Relaxed structures: I4/mmm In(110) on I-42m V3S(100)

4 cells of In(110) on 1 of V3S(100), with [1-10] along [001]; the film is strained by −0.6% and −3.3% in the plane and +4.5% along its normal. The learned potential PET-MAD placed the film on the substrate, for up to three pairs of terminations. DFT then relaxed up to 6 Å on each side of the interface, with the rest of the substrate held and the rest of the film rigid, and the same atoms of each slab alone.

The interface (In20S12V36), relaxed in r2SCAN+rVV10:
68
Lattice="4.5212 0 0 0 9.3823 0 0 0 38.4" pbc="T T F"
V 0 0.001 6.992
S 2.261 9.378 7.107
V 1.123 2.474 7.687
V 3.398 6.916 7.681
S 0.003 4.7 7.91
V 3.402 1.756 8.297
V 1.116 7.619 8.292
V 2.265 4.687 8.714
V 1.124 0.779 9.309
V 3.396 8.6 9.308
S 2.22 2.736 10.026
S 2.302 6.64 10.024
V 4.481 3.373 10.056
V 0.04 6.009 10.06
V 3.451 0.912 10.948
V 1.072 8.467 10.947
V 2.259 4.687 11.385
V 1.165 1.898 11.944
V 3.355 7.482 11.943
S 0 4.691 12.026
S 2.261 0 12.744
V 3.428 2.813 12.853
V 1.093 6.569 12.853
V 0 0 13.395
V 1.185 3.834 13.874
V 3.336 5.548 13.874
V 2.261 1.335 14.731
S 0 1.987 14.731
S 0 7.396 14.731
V 2.261 8.047 14.731
V 3.335 3.839 15.571
V 1.167 5.505 15.584
V 4.498 0.009 16.047
V 1.116 2.79 16.598
V 3.433 6.518 16.598
S 2.239 0.092 16.699
V 1.146 7.52 17.376
V 3.401 1.938 17.54
S 4.481 4.585 17.466
V 2.228 4.659 18.119
V 3.426 8.581 18.519
V 1.082 0.835 18.579
V 0.04 6.178 19.215
S 2.325 6.662 19.191
S 2.203 2.715 19.388
V 4.498 3.252 19.443
V 1.058 8.383 20.096
V 3.434 0.879 20.193
In 0.911 5.265 21.7
In 3.406 7.811 21.756
In 1.134 1.009 21.988
In 3.386 3.058 22.223
In 1.19 7.7 24.047
In 3.4 5.499 24.232
In 3.437 0.551 24.418
In 1.133 3.037 24.463
In 1.139 0.686 26.714
In 3.399 3.032 26.714
In 1.139 5.377 26.714
In 3.399 7.723 26.714
In 3.399 0.68 29.11
In 1.138 3.026 29.11
In 3.399 5.372 29.11
In 1.138 7.717 29.11
In 1.139 0.685 31.522
In 3.4 3.031 31.522
In 1.139 5.376 31.522
In 3.4 7.722 31.522

The strained slab of I4/mmm In(110) alone (In20), relaxed in r2SCAN+rVV10:
20
Lattice="4.5212 0 0 0 9.3823 0 0 0 23.04" pbc="T T F"
In 1.114 0.711 6.714
In 3.365 3.055 6.714
In 1.098 5.393 6.719
In 3.365 7.74 6.711
In 3.371 0.698 9.128
In 1.105 3.044 9.134
In 3.362 5.393 9.131
In 1.107 7.741 9.129
In 1.12 0.701 11.521
In 3.381 3.047 11.521
In 1.12 5.393 11.521
In 3.381 7.738 11.521
In 3.38 0.696 13.917
In 1.12 3.041 13.917
In 3.38 5.387 13.917
In 1.12 7.732 13.917
In 1.12 0.7 16.329
In 3.381 3.046 16.329
In 1.12 5.391 16.329
In 3.381 7.737 16.329

The interface (In20S12V36), relaxed in r2SCAN+rVV10:
68
Lattice="4.5212 0 0 0 9.3823 0 0 0 38.4" pbc="T T F"
V 1.182 3.915 6.897
V 3.349 5.465 6.894
S 4.501 1.897 7.353
S 0.04 7.477 7.363
V 2.226 1.499 7.772
V 2.316 7.888 7.777
V 3.383 3.826 8.395
V 1.152 5.55 8.397
V 4.519 0 8.819
V 1.099 2.731 9.423
V 3.43 6.644 9.414
S 2.258 0.006 9.514
S 0.007 4.694 10.261
V 3.366 1.847 10.403
V 1.157 7.535 10.394
V 2.266 4.689 10.867
V 1.07 0.84 11.379
V 3.448 8.542 11.374
S 2.261 2.704 12.216
V 0 3.356 12.216
V 0 6.027 12.216
S 2.261 6.678 12.216
V 3.446 0.857 13.072
V 1.075 8.526 13.072
V 2.261 4.691 13.551
V 1.167 1.878 14.094
V 3.354 7.504 14.094
S 0 4.691 14.203
S 2.257 9.365 14.915
V 3.406 2.822 14.972
V 1.083 6.581 15.06
V 4.514 9.363 15.59
V 1.179 3.816 16.044
V 3.333 5.566 16.035
V 2.225 1.333 16.848
S 4.488 1.969 16.816
S 0.027 7.402 16.976
V 2.273 8.061 16.964
V 3.342 3.855 17.671
V 1.161 5.466 17.771
V 4.458 0.01 18.247
V 1.118 2.65 18.744
V 3.433 6.406 18.718
S 2.214 0.247 18.944
V 1.15 7.496 19.407
V 3.319 2.288 19.505
S 4.502 4.457 19.693
V 2.242 4.711 20.103
In 0.387 0.617 21.151
In 3.427 7.325 21.29
In 2.349 2.769 22.167
In 1.116 5.721 22.5
In 2.578 9.312 23.338
In 0.154 2.151 24.219
In 3.227 4.944 24.43
In 0.489 7.737 24.672
In 0.604 0.65 26.823
In 2.864 2.995 26.823
In 0.604 5.341 26.823
In 2.864 7.686 26.823
In 2.864 0.644 29.219
In 0.603 2.989 29.219
In 2.864 5.335 29.219
In 0.603 7.681 29.219
In 0.604 0.648 31.631
In 2.864 2.994 31.631
In 0.604 5.339 31.631
In 2.864 7.685 31.631

The interface (In20S12V36), relaxed in r2SCAN+rVV10:
68
Lattice="4.5212 0 0 0 9.3823 0 0 0 38.4" pbc="T T F"
S 0.004 4.671 6.868
V 3.448 1.382 7.168
V 1.082 8.015 7.158
V 2.266 4.675 7.657
V 1.091 0.825 8.082
V 3.438 8.558 8.073
S 2.278 2.684 8.811
V 4.52 3.302 8.837
V 0.012 6.075 8.815
S 2.256 6.689 8.781
V 3.458 0.866 9.778
V 1.072 8.505 9.77
V 2.258 4.693 10.158
V 1.189 1.91 10.748
V 3.337 7.456 10.734
S 4.521 4.703 10.789
S 2.263 9.373 11.577
V 3.434 2.835 11.653
V 1.09 6.555 11.661
V 0 0 12.179
V 1.185 3.834 12.658
V 3.336 5.548 12.658
V 2.261 1.335 13.515
S 0 1.987 13.515
S 0 7.396 13.515
V 2.261 8.047 13.515
V 3.336 3.834 14.371
V 1.185 5.548 14.371
V 0 0 14.85
V 1.085 2.843 15.378
V 3.436 6.54 15.379
S 2.26 0.001 15.473
V 3.318 1.922 16.313
S 4.521 4.691 16.268
V 1.203 7.461 16.313
V 2.26 4.691 16.906
V 1.078 0.881 17.265
V 3.442 8.502 17.265
V 0.015 3.297 18.211
V 4.504 6.088 18.211
S 2.233 2.68 18.291
S 2.287 6.703 18.291
V 3.48 0.876 18.959
V 1.04 8.508 18.96
V 2.259 4.692 19.544
V 1.197 1.331 20.029
S 4.519 4.692 20.041
V 3.322 8.054 20.031
In 3.488 1.189 21.806
In 1.032 8.204 21.807
In 1.402 3.348 22.142
In 3.116 6.037 22.147
In 1.153 1.122 24.324
In 3.344 8.351 24.294
In 3.505 3.53 24.369
In 1 5.965 24.377
In 3.382 1.198 26.741
In 1.122 3.544 26.741
In 3.382 5.889 26.741
In 1.122 8.235 26.741
In 1.121 1.192 29.137
In 3.382 3.538 29.137
In 1.121 5.883 29.137
In 3.382 8.229 29.137
In 3.382 1.197 31.549
In 1.122 3.542 31.549
In 3.382 5.888 31.549
In 1.122 8.233 31.549
